Relaxed structures from a DFT study of As on Si's site next to N on C's site in SiC (P63mc); 4H polytype

They can include metastable forms, forms that only their symmetry keeps from distorting, and reference structures, such as a clean host or a free molecule. Many lattices were held, and may come from another functional. Learned potentials proposed many of the starting structures, and made any amorphous part.

A supercell with the defect (1 As, 47 C, 1 N and 47 Si atoms), relaxed in r2SCAN:
96
Lattice="9.2337 5.3311 0 -9.2337 5.3311 0 0 5.3311 10.0772" pbc="T T T"
Si 0.003 0.001 -0.001
Si -4.634 2.702 0.012
Si -1.517 2.71 0.012
Si -6.181 5.303 0.002
Si 0.027 5.308 0.001
Si 3.079 5.33 0
As 6.172 5.381 0.059
C -4.59 8.011 1.846
C -1.567 8.011 1.846
C -1.531 2.689 1.901
C 1.547 2.672 1.882
C -6.161 5.338 1.893
C -3.078 5.334 1.891
C 0.005 5.338 1.893
C 3.082 5.334 1.887
C 1.531 8.004 1.882
C 4.609 8.02 1.901
C -0.004 10.666 1.886
C 6.154 5.411 2.018
Si 0.006 1.785 2.515
Si 1.542 4.447 2.521
Si -4.62 4.458 2.529
Si -1.534 4.458 2.529
Si 4.618 4.452 2.526
Si -6.145 7.119 2.503
Si -3.077 7.107 2.52
Si -0.01 7.12 2.502
Si 3.074 7.115 2.515
Si -1.539 9.782 2.526
Si 1.537 9.778 2.521
Si 6.156 7.164 2.56
C -1.536 4.447 4.425
C 1.538 4.442 4.412
C -6.147 7.114 4.403
C -3.076 7.1 4.425
C -0.006 7.115 4.402
C 3.073 7.103 4.405
C 6.158 7.134 4.441
C -4.616 9.77 4.417
C -1.537 9.771 4.416
C 1.543 9.773 4.413
C 4.618 9.778 4.425
C 0.008 12.434 4.405
Si 0.001 5.338 5.035
Si 3.076 5.328 5.036
Si -7.692 7.996 5.033
Si -4.614 7.997 5.043
Si -1.54 7.998 5.042
Si 1.538 7.996 5.032
Si 4.605 7.997 5.035
Si 7.709 7.997 5.036
Si -3.077 10.673 5.036
Si 0.004 10.66 5.036
Si 3.079 10.669 5.035
Si -3.076 5.318 5.069
C 0.001 5.332 6.924
C -4.614 7.988 6.928
C -1.541 7.991 6.927
C 1.54 7.988 6.922
C 4.589 7.971 6.904
C -6.161 10.647 6.919
C 0.006 10.648 6.92
C -3.078 10.656 6.925
C 3.078 10.663 6.925
C -1.512 13.303 6.906
C 1.538 13.32 6.922
C 6.157 10.61 6.998
Si 6.154 8.763 7.534
Si 3.08 8.882 7.543
Si -0.003 14.214 7.543
Si -1.534 6.219 7.564
Si 1.542 6.214 7.554
Si -6.161 8.877 7.557
Si -3.078 8.881 7.558
Si 0.005 8.878 7.557
Si -4.626 11.529 7.557
Si -1.531 11.53 7.558
Si 1.536 11.545 7.554
Si 4.614 11.547 7.565
N -3.084 13.612 9.201
C 3.125 8.882 9.438
C -0.05 14.215 9.438
C 1.539 6.216 9.451
C -1.47 6.314 9.455
C -6.188 8.882 9.452
C -3.078 8.879 9.455
C 0.037 8.888 9.451
C -4.657 11.471 9.452
C -1.498 11.474 9.453
C 1.542 11.547 9.45
C 4.56 11.63 9.458
Si -4.599 13.238 10.02
Si -1.562 13.244 10.02
Si 1.563 7.991 10.069
Si -3.077 10.643 10.07
Si 1.518 13.321 10.069

A supercell with the defect (1 As, 47 C, 1 N and 47 Si atoms), relaxed in HSE06:
96
Lattice="9.2337 5.3311 0 -9.2337 5.3311 0 0 5.3311 10.0772" pbc="T T T"
Si -4.634 2.702 0.011
Si -1.518 2.71 0.012
Si -6.182 5.303 0.002
Si 0.028 5.307 0.001
Si 3.08 5.33 -0.001
As 6.172 5.382 0.059
C -4.589 8.011 1.846
C -1.568 8.012 1.847
C -1.531 2.689 1.902
C 1.548 2.672 1.882
C -6.161 5.338 1.894
C -3.078 5.334 1.891
C 0.006 5.338 1.893
C 3.082 5.334 1.887
C 1.53 8.004 1.882
C 4.609 8.019 1.901
C -0.004 10.666 1.886
C 6.155 5.412 2.015
Si 0.006 1.784 2.515
Si 1.542 4.447 2.521
Si -4.62 4.458 2.529
Si -1.534 4.459 2.529
Si 4.618 4.452 2.526
Si -6.144 7.12 2.503
Si -3.077 7.107 2.521
Si -0.01 7.12 2.502
Si 3.074 7.115 2.515
Si -1.539 9.782 2.526
Si 1.537 9.779 2.521
Si 6.156 7.165 2.559
C -1.536 4.447 4.425
C 1.538 4.442 4.412
C -6.147 7.114 4.403
C -3.076 7.099 4.426
C -0.006 7.115 4.402
C 3.073 7.103 4.404
C 6.158 7.134 4.441
C -4.615 9.77 4.416
C -1.537 9.771 4.416
C 1.543 9.773 4.413
C 4.618 9.778 4.425
C 0.008 12.434 4.405
Si 0.001 5.338 5.035
Si 3.076 5.328 5.036
Si -7.691 7.996 5.032
Si -4.614 7.997 5.043
Si -1.54 7.998 5.042
Si 1.538 7.996 5.032
Si 4.604 7.997 5.034
Si 7.709 7.997 5.035
Si -3.077 10.673 5.035
Si 0.004 10.66 5.036
Si 3.079 10.669 5.035
Si -3.076 5.317 5.07
C 0.001 5.332 6.924
C -4.614 7.988 6.929
C -1.541 7.991 6.927
C 1.539 7.988 6.922
C 4.588 7.971 6.904
C -6.16 10.647 6.919
C 0.005 10.648 6.92
C -3.078 10.657 6.925
C 3.078 10.663 6.925
C -1.511 13.303 6.905
C 1.539 13.32 6.922
C 6.157 10.61 6.999
Si 6.154 8.763 7.534
Si 3.079 8.882 7.543
Si -0.002 14.214 7.543
Si -1.535 6.219 7.564
Si 1.542 6.214 7.554
Si -6.161 8.877 7.557
Si -3.078 8.881 7.559
Si 0.005 8.878 7.557
Si -4.625 11.53 7.558
Si -1.532 11.531 7.559
Si 1.536 11.545 7.554
Si 4.614 11.547 7.566
N -3.084 13.605 9.198
C 3.126 8.882 9.438
C -0.05 14.215 9.438
C 1.539 6.216 9.45
C -1.474 6.313 9.457
C -6.189 8.882 9.452
C -3.078 8.88 9.455
C 0.038 8.887 9.451
C -4.659 11.47 9.453
C -1.498 11.474 9.454
C 1.543 11.547 9.45
C 4.563 11.629 9.46
Si -4.597 13.238 10.018
Si -1.563 13.245 10.019
Si 0.002 5.333 10.076
Si 1.564 7.991 10.068
Si -3.077 10.644 10.069
Si 1.517 13.321 10.068

A supercell with the defect (1 As, 47 C, 1 N and 47 Si atoms), relaxed in PBEsol:
96
Lattice="9.2337 5.3311 0 -9.2337 5.3311 0 0 5.3311 10.0772" pbc="T T T"
Si -4.631 2.697 0.012
Si -1.517 2.71 0.012
Si -6.181 5.301 0.003
Si 0.028 5.308 0.002
Si 3.078 5.329 0
As 6.182 5.362 0.05
C -4.591 8.011 1.848
C -1.567 8.012 1.848
C -1.532 2.688 1.901
C 1.546 2.672 1.882
C -6.162 5.337 1.894
C -3.078 5.334 1.89
C 0.005 5.338 1.894
C 3.081 5.334 1.887
C 1.531 8.004 1.882
C 4.609 8.018 1.901
C -0.004 10.665 1.886
C 6.153 5.405 2.015
Si 0.006 1.784 2.515
Si 1.541 4.447 2.522
Si -4.619 4.457 2.529
Si -1.535 4.458 2.53
Si 4.616 4.45 2.528
Si -6.145 7.119 2.503
Si -3.078 7.107 2.522
Si -0.01 7.12 2.503
Si 3.073 7.114 2.515
Si -1.538 9.78 2.527
Si 1.537 9.778 2.522
Si 6.155 7.163 2.557
C -1.536 4.448 4.424
C 1.538 4.442 4.412
C -6.147 7.115 4.402
C -3.077 7.099 4.426
C -0.006 7.116 4.401
C 3.073 7.103 4.404
C 6.158 7.135 4.44
C -4.615 9.77 4.417
C -1.537 9.771 4.417
C 1.543 9.773 4.413
C 4.618 9.779 4.424
C 0.008 12.434 4.405
Si 0.002 5.339 5.034
Si 3.076 5.328 5.037
Si -7.692 7.997 5.033
Si -4.614 7.997 5.044
Si -1.54 7.999 5.042
Si 1.537 7.996 5.032
Si 4.604 7.998 5.033
Si 7.71 7.999 5.035
Si -3.077 10.674 5.035
Si 0.004 10.66 5.037
Si 3.079 10.669 5.035
Si -3.076 5.318 5.071
C 0.002 5.333 6.923
C -4.614 7.988 6.929
C -1.542 7.992 6.926
C 1.538 7.988 6.922
C 4.586 7.973 6.904
C -6.159 10.647 6.92
C 0.004 10.65 6.921
C -3.078 10.658 6.925
C 3.077 10.664 6.925
C -1.511 13.305 6.906
C 1.539 13.321 6.923
C 6.158 10.611 6.998
Si 6.152 8.768 7.527
Si 3.077 8.883 7.543
Si -0.001 14.215 7.543
Si -1.533 6.221 7.562
Si 1.543 6.215 7.554
Si -6.16 8.876 7.557
Si -3.078 8.882 7.558
Si 0.003 8.879 7.557
Si -4.624 11.532 7.558
Si -1.534 11.534 7.559
Si 1.535 11.546 7.554
Si 4.613 11.547 7.565
N -3.088 13.623 9.205
C 3.122 8.882 9.438
C 1.543 11.547 9.45
C -0.048 14.216 9.438
C 1.541 6.216 9.451
C -1.467 6.313 9.453
C -6.185 8.878 9.451
C -3.078 8.878 9.454
C 0.037 8.887 9.451
C -4.656 11.471 9.452
C -1.5 11.477 9.454
C 4.565 11.619 9.458
Si -4.608 13.238 10.024
Si -1.557 13.248 10.024
Si 1.563 7.99 10.069
Si -3.077 10.644 10.07
Si -9.227 10.664 10.076
Si 1.518 13.32 10.069

A supercell with the defect (1 As, 47 C, 1 N and 47 Si atoms), relaxed in RPBE:
96
Lattice="9.2337 5.3311 0 -9.2337 5.3311 0 0 5.3311 10.0772" pbc="T T T"
Si -4.631 2.698 0.012
Si -1.518 2.71 0.012
Si -6.181 5.301 0.003
Si 0.028 5.307 0.002
Si 3.078 5.329 -0.001
As 6.18 5.359 0.052
C -4.591 8.012 1.848
C -1.567 8.012 1.848
C -1.531 2.688 1.901
C 1.547 2.672 1.882
C -6.161 5.338 1.894
C -3.078 5.334 1.89
C 0.005 5.338 1.894
C 3.081 5.334 1.887
C 1.53 8.004 1.882
C 4.609 8.018 1.901
C -0.004 10.665 1.887
C 6.153 5.406 2.023
Si 0.006 1.784 2.515
Si 1.541 4.447 2.522
Si -4.619 4.458 2.529
Si -1.535 4.459 2.53
Si 4.616 4.45 2.529
Si -6.145 7.119 2.504
Si -3.078 7.107 2.522
Si -0.01 7.12 2.503
Si 3.073 7.114 2.515
Si -1.538 9.78 2.529
Si 1.537 9.778 2.522
Si 6.156 7.164 2.558
C -1.536 4.448 4.424
C 1.538 4.442 4.412
C -6.147 7.115 4.402
C -3.077 7.099 4.425
C -0.006 7.115 4.401
C 3.072 7.102 4.404
C 6.158 7.135 4.441
C -4.616 9.77 4.418
C -1.536 9.771 4.417
C 1.543 9.773 4.413
C 4.618 9.779 4.424
C 0.008 12.434 4.404
Si 0.002 5.339 5.034
Si 3.076 5.328 5.037
Si -7.692 7.997 5.033
Si -4.614 7.997 5.043
Si -1.54 7.999 5.042
Si 1.537 7.996 5.032
Si 4.603 7.998 5.033
Si 7.71 7.999 5.034
Si -3.077 10.674 5.035
Si 0.004 10.66 5.037
Si 3.079 10.669 5.035
Si -3.076 5.319 5.07
C 0.002 5.333 6.923
C -4.613 7.988 6.929
C -1.542 7.992 6.926
C 1.538 7.988 6.922
C 4.586 7.973 6.903
C -6.16 10.648 6.92
C 0.004 10.65 6.921
C -3.078 10.658 6.925
C 3.077 10.663 6.924
C -1.51 13.305 6.905
C 1.539 13.321 6.923
C 6.158 10.611 6.997
Si 6.153 8.768 7.525
Si 3.077 8.883 7.543
Si -0.001 14.215 7.543
Si -1.533 6.221 7.562
Si 1.542 6.214 7.554
Si -6.16 8.876 7.557
Si -3.078 8.882 7.558
Si 0.004 8.879 7.557
Si -4.624 11.532 7.558
Si -1.533 11.533 7.559
Si 1.535 11.546 7.554
Si 4.613 11.547 7.564
N -3.087 13.623 9.204
C 3.122 8.882 9.438
C 1.542 11.547 9.45
C -0.048 14.216 9.438
C 1.541 6.216 9.45
C -1.464 6.314 9.451
C -6.186 8.879 9.451
C -3.078 8.878 9.454
C 0.037 8.887 9.451
C -4.657 11.47 9.453
C -1.499 11.476 9.454
C 4.56 11.623 9.456
Si -4.608 13.238 10.024
Si -1.556 13.247 10.025
Si 1.563 7.99 10.069
Si -3.077 10.644 10.07
Si -9.227 10.663 10.076
Si 1.518 13.32 10.068
